Relaxed structures from a DFT study of Cu at the Σ5 (310)[001] symmetric tilt grain boundary in fcc Al

They can include metastable forms and reference structures, such as a clean host or a free molecule. Learned potentials proposed many of the starting structures, and made any amorphous part.

A bicrystal and its third vector (Al176Cu), relaxed in r2SCAN:
177
Lattice="7.9893 6.3161 0.0002 -7.9893 6.3161 0.0002 -0.0001 0.001 28.6062" pbc="T T T"
Al -0.989 0.891 0
Al -2.989 2.941 0.001
Al 1.01 2.944 0.001
Al -4.982 7.207 0.001
Al -0.986 7.199 0
Al 3.005 7.199 0
Al -2.981 9.257 0.001
Al 1.01 9.26 0.001
Al -2.985 5.422 1.284
Al 1.01 5.42 1.285
Al 5.005 5.422 1.284
Al 1.01 11.739 1.285
Al -0.988 3.478 1.782
Al 3.007 3.478 1.782
Al -0.987 9.796 1.785
Al 3.006 9.796 1.785
Al 1.01 1.582 2.365
Al -2.985 7.898 2.365
Al 1.01 7.899 2.362
Al 5.005 7.898 2.365
Al -4.982 6.032 3.026
Al -0.989 6.033 3.024
Al 3.008 6.033 3.024
Al 7.001 6.032 3.026
Al -2.986 4.1 3.706
Al 1.01 4.099 3.708
Al 5.005 4.1 3.706
Al 1.01 10.413 3.71
Al -0.988 2.215 4.28
Al -4.983 8.531 4.28
Al -0.988 8.531 4.278
Al 3.007 8.531 4.278
Al -6.98 6.64 4.925
Al -2.985 6.64 4.93
Al 1.01 6.645 4.92
Al 5.004 6.64 4.93
Al -4.982 4.744 5.555
Al -0.99 4.746 5.552
Al 3.009 4.746 5.553
Al -0.988 11.06 5.555
Al -2.987 2.844 6.191
Al 1.01 2.843 6.195
Al -2.983 9.16 6.191
Al 1.009 9.158 6.199
Al -0.987 0.943 6.812
Al -4.983 7.259 6.812
Al -0.988 7.261 6.814
Al 3.007 7.261 6.814
Al 1.009 5.373 7.439
Al -2.985 5.364 7.461
Al 5.004 5.364 7.461
Al 1.009 11.681 7.454
Al -0.994 3.467 8.073
Al 3.013 3.467 8.073
Al -0.989 9.783 8.083
Al 3.007 9.783 8.083
Al 1.009 1.561 8.712
Al -2.982 7.883 8.71
Al 1.009 7.883 8.728
Al 5 7.883 8.71
Al -4.984 5.978 9.34
Al -0.986 5.988 9.341
Al 3.005 5.988 9.341
Al 7.003 5.978 9.34
Al 1.009 4.125 9.938
Al -2.98 4.088 10.008
Al 4.999 4.088 10.008
Al 1.009 10.407 9.997
Al -0.995 2.2 10.555
Al -4.976 8.516 10.555
Al -0.99 8.527 10.582
Al 3.009 8.527 10.582
Al -2.968 6.596 11.218
Al 4.986 6.596 11.218
Al -6.98 6.588 11.255
Al 1.009 6.594 11.264
Al -4.985 4.724 11.918
Al -0.996 4.733 11.922
Al 3.015 4.733 11.922
Al -0.985 11.04 11.919
Al 1.009 2.9 12.338
Al -2.962 2.843 12.531
Al 1.009 9.138 12.511
Al -3.009 9.16 12.531
Al -1.056 0.866 12.988
Al -4.914 7.182 12.989
Al -1.004 7.206 13.011
Al 3.023 7.206 13.011
Cu 1.009 1.47 14.304
Al -0.902 3.372 14.303
Al 2.92 3.372 14.304
Al -2.992 5.417 14.304
Al 5.011 5.417 14.304
Al 1.009 5.505 14.31
Al -1.001 9.668 14.304
Al 3.02 9.668 14.304
Al 1.009 11.589 14.301
Al -1.057 0.867 15.619
Al -4.914 7.183 15.62
Al -1.006 7.208 15.597
Al 3.025 7.208 15.597
Al -2.962 2.845 16.077
Al 1.009 9.139 16.097
Al -3.009 9.161 16.077
Al 1.009 2.902 16.269
Al -4.986 4.725 16.688
Al -0.996 4.735 16.685
Al 3.014 4.735 16.685
Al -0.985 11.041 16.688
Al 1.009 6.596 17.342
Al -6.98 6.589 17.353
Al -2.968 6.598 17.39
Al 4.987 6.598 17.39
Al -0.99 8.528 18.026
Al 3.009 8.528 18.026
Al -0.995 2.202 18.053
Al -4.976 8.518 18.053
Al -2.98 4.089 18.599
Al 4.998 4.089 18.599
Al 1.009 10.409 18.611
Al 1.009 4.127 18.67
Al -4.985 5.98 19.267
Al -0.986 5.99 19.266
Al 3.004 5.99 19.267
Al 7.003 5.98 19.267
Al 1.009 1.563 19.896
Al -2.982 7.885 19.898
Al 1.009 7.884 19.88
Al 5.001 7.885 19.898
Al -0.994 3.469 20.535
Al 3.013 3.469 20.535
Al -0.989 9.784 20.524
Al 3.007 9.784 20.524
Al -2.985 5.366 21.146
Al 5.003 5.366 21.146
Al 1.009 5.375 21.168
Al 1.009 11.683 21.154
Al -0.987 0.944 21.795
Al -4.983 7.26 21.796
Al -0.988 7.263 21.794
Al 3.006 7.263 21.794
Al -2.987 2.846 22.416
Al 1.009 2.844 22.413
Al -2.983 9.162 22.416
Al 1.009 9.159 22.409
Al -4.982 4.746 23.052
Al -0.99 4.747 23.055
Al 3.008 4.747 23.055
Al -0.988 11.062 23.053
Al -6.98 6.641 23.684
Al -2.985 6.642 23.677
Al 1.009 6.647 23.687
Al 5.003 6.642 23.677
Al -0.988 2.216 24.327
Al -4.983 8.533 24.328
Al -0.989 8.533 24.33
Al 3.007 8.533 24.33
Al -2.986 4.102 24.901
Al 1.009 4.101 24.899
Al 5.005 4.102 24.901
Al 1.009 10.415 24.898
Al -4.982 6.034 25.581
Al -0.989 6.034 25.584
Al 3.007 6.034 25.584
Al 7.001 6.034 25.581
Al 1.009 1.584 26.243
Al -2.985 7.9 26.243
Al 1.009 7.901 26.246
Al 5.004 7.9 26.243
Al -0.988 3.479 26.825
Al 3.007 3.479 26.825
Al -0.987 9.798 26.823
Al 3.006 9.798 26.823
Al -2.986 5.423 27.323
Al 1.009 5.422 27.323
Al 5.004 5.423 27.323
Al 1.009 11.74 27.322

A bicrystal and its third vector (Al176), relaxed in r2SCAN:
176
Lattice="7.9893 6.3161 0 -7.9893 6.3161 0 0 0 28.5447" pbc="T T T"
Al -0.999 0.889 0
Al -2.996 2.946 0
Al 0.999 2.946 0
Al -4.993 7.205 0
Al -0.999 7.205 0
Al 2.996 7.205 0
Al -2.996 9.262 0
Al 0.999 9.262 0
Al -2.996 5.426 1.284
Al 0.999 5.426 1.284
Al 4.993 5.426 1.284
Al 0.999 11.742 1.284
Al -0.999 3.484 1.784
Al 2.996 3.484 1.784
Al -0.999 9.8 1.784
Al 2.996 9.8 1.784
Al 0.999 1.586 2.364
Al -2.996 7.902 2.364
Al 0.999 7.902 2.364
Al 4.993 7.902 2.364
Al -4.993 6.036 3.026
Al -0.999 6.036 3.026
Al 2.996 6.036 3.026
Al 6.991 6.036 3.026
Al -2.996 4.104 3.709
Al 0.999 4.104 3.709
Al 4.993 4.104 3.709
Al 0.999 10.42 3.709
Al -0.999 2.219 4.279
Al -4.993 8.535 4.279
Al -0.999 8.535 4.279
Al 2.996 8.535 4.279
Al -6.991 6.644 4.928
Al -2.996 6.644 4.928
Al 0.999 6.644 4.928
Al 4.993 6.644 4.928
Al -4.993 4.749 5.556
Al -0.999 4.749 5.556
Al 2.996 4.749 5.556
Al -0.999 11.065 5.556
Al -2.996 2.846 6.195
Al 0.999 2.846 6.195
Al -2.996 9.162 6.195
Al 0.999 9.162 6.195
Al -0.999 0.947 6.814
Al -4.993 7.264 6.814
Al -0.999 7.264 6.814
Al 2.996 7.264 6.814
Al -2.996 5.369 7.458
Al 0.999 5.369 7.458
Al 4.993 5.369 7.458
Al 0.999 11.685 7.458
Al -0.999 3.47 8.077
Al 2.996 3.47 8.077
Al -0.999 9.786 8.077
Al 2.996 9.786 8.077
Al 0.999 1.567 8.716
Al -2.996 7.883 8.716
Al 0.999 7.883 8.716
Al 4.993 7.883 8.716
Al -4.993 5.988 9.344
Al -0.999 5.988 9.344
Al 2.996 5.988 9.344
Al 6.991 5.988 9.344
Al -2.996 4.097 9.993
Al 0.999 4.097 9.993
Al 4.993 4.097 9.993
Al 0.999 10.413 9.993
Al -0.999 2.212 10.563
Al -4.993 8.528 10.563
Al -0.999 8.528 10.563
Al 2.996 8.528 10.563
Al -6.991 6.596 11.246
Al -2.996 6.596 11.246
Al 0.999 6.596 11.246
Al 4.993 6.596 11.246
Al -4.993 4.73 11.908
Al -0.999 4.73 11.908
Al 2.996 4.73 11.908
Al -0.999 11.046 11.908
Al -2.996 2.832 12.488
Al 0.999 2.832 12.488
Al -2.996 9.148 12.488
Al 0.999 9.148 12.488
Al -0.999 0.89 12.988
Al -4.993 7.206 12.988
Al -0.999 7.206 12.988
Al 2.996 7.206 12.988
Al -0.999 3.37 14.272
Al 2.996 3.37 14.272
Al -2.996 5.427 14.272
Al 0.999 5.427 14.272
Al 4.993 5.427 14.272
Al -0.999 9.686 14.272
Al 2.996 9.686 14.272
Al 0.999 11.744 14.272
Al -0.999 0.89 15.556
Al -4.993 7.206 15.556
Al -0.999 7.206 15.556
Al 2.996 7.206 15.556
Al -2.996 2.832 16.057
Al 0.999 2.832 16.057
Al -2.996 9.148 16.057
Al 0.999 9.148 16.057
Al -4.993 4.73 16.637
Al -0.999 4.73 16.637
Al 2.996 4.73 16.637
Al -0.999 11.046 16.637
Al -6.991 6.596 17.298
Al -2.996 6.596 17.298
Al 0.999 6.596 17.298
Al 4.993 6.596 17.298
Al -0.999 2.212 17.982
Al -4.993 8.528 17.982
Al -0.999 8.528 17.982
Al 2.996 8.528 17.982
Al -2.996 4.097 18.552
Al 0.999 4.097 18.552
Al 4.993 4.097 18.552
Al 0.999 10.413 18.552
Al -4.993 5.988 19.2
Al -0.999 5.988 19.2
Al 2.996 5.988 19.2
Al 6.991 5.988 19.2
Al 0.999 1.567 19.828
Al -2.996 7.883 19.828
Al 0.999 7.883 19.828
Al 4.993 7.883 19.828
Al -0.999 3.47 20.467
Al 2.996 3.47 20.467
Al -0.999 9.786 20.467
Al 2.996 9.786 20.467
Al -2.996 5.369 21.086
Al 0.999 5.369 21.086
Al 4.993 5.369 21.086
Al 0.999 11.685 21.086
Al -0.999 0.947 21.731
Al -4.993 7.264 21.731
Al -0.999 7.264 21.731
Al 2.996 7.264 21.731
Al -2.996 2.846 22.35
Al 0.999 2.846 22.35
Al -2.996 9.162 22.35
Al 0.999 9.162 22.35
Al -4.993 4.749 22.989
Al -0.999 4.749 22.989
Al 2.996 4.749 22.989
Al -0.999 11.065 22.989
Al -6.991 6.644 23.617
Al -2.996 6.644 23.617
Al 0.999 6.644 23.617
Al 4.993 6.644 23.617
Al -0.999 2.219 24.265
Al -4.993 8.535 24.265
Al -0.999 8.535 24.265
Al 2.996 8.535 24.265
Al -2.996 4.104 24.835
Al 0.999 4.104 24.835
Al 4.993 4.104 24.835
Al 0.999 10.42 24.835
Al -4.993 6.036 25.519
Al -0.999 6.036 25.519
Al 2.996 6.036 25.519
Al 6.991 6.036 25.519
Al 0.999 1.586 26.18
Al -2.996 7.902 26.18
Al 0.999 7.902 26.18
Al 4.993 7.902 26.18
Al -0.999 3.484 26.76
Al 2.996 3.484 26.76
Al -0.999 9.8 26.76
Al 2.996 9.8 26.76
Al -2.996 5.426 27.261
Al 0.999 5.426 27.261
Al 4.993 5.426 27.261
Al 0.999 11.742 27.261

A bicrystal and its third vector (Al44Cu), relaxed in r2SCAN:
45
Lattice="3.9947 0 0.0007 0 6.3161 -0.0073 0.005 -0.0333 28.9075" pbc="T T T"
Al 3.002 0.871 0.085
Al 1.006 5.379 1.278
Al 3.003 3.439 1.77
Al 1.006 1.551 2.346
Al 3.003 5.998 3.012
Al 1.006 4.059 3.692
Al 3.004 2.175 4.268
Al 1.007 0.285 4.907
Al 3.004 4.7 5.531
Al 1.007 2.8 6.179
Al 3.004 0.892 6.801
Al 1.007 5.312 7.437
Al 3.005 3.41 8.074
Al 1.008 1.516 8.698
Al 3.005 5.927 9.31
Al 1.008 4.05 9.972
Al 3.005 2.133 10.577
Al 1.008 0.229 11.203
Al 3.006 4.681 11.924
Al 1.009 2.832 12.423
Al 3.007 0.797 13.059
Cu 1.01 1.489 14.435
Al 3.007 3.368 14.414
Al 1.01 5.355 14.948
Al 3.008 0.905 15.856
Al 1.01 2.881 16.447
Al 3.008 4.72 16.949
Al 1.011 0.254 17.688
Al 3.008 2.174 18.306
Al 1.011 4.073 18.933
Al 3.009 5.951 19.556
Al 1.011 1.543 20.185
Al 3.009 3.443 20.817
Al 1.012 5.345 21.456
Al 3.009 0.924 22.09
Al 1.012 2.818 22.713
Al 3.01 4.717 23.349
Al 1.012 0.298 23.969
Al 3.01 2.188 24.62
Al 1.013 4.077 25.201
Al 3.01 6.008 25.88
Al 1.013 1.552 26.523
Al 3.011 3.45 27.117
Al 1.013 5.398 27.624
Al 1.01 2.904 28.891

A bicrystal and its third vector (Al44), relaxed in r2SCAN:
{"group": "Pmmn", "origin": 2, "cell": {"a": 3.995, "b": 28.515, "c": 6.316}, "sites": [["Al", "2a", 0.25, 0.25, 0.1424], ["Al", "2b", 0.25, 0.75, 0.5328], ["Al", "4e", 0.25, 0.0114, 0.1499], ["Al", "4e", 0.25, 0.0555, 0.752], ["Al", "4e", 0.25, 0.1001, 0.3516], ["Al", "4e", 0.25, 0.1442, 0.9566], ["Al", "4e", 0.25, 0.1873, 0.5516], ["Al", "4e", 0.25, 0.5331, 0.5487], ["Al", "4e", 0.25, 0.5774, 0.9476], ["Al", "4e", 0.25, 0.6201, 0.3497], ["Al", "4e", 0.25, 0.6673, 0.748], ["Al", "4e", 0.25, 0.705, 0.1407]]}
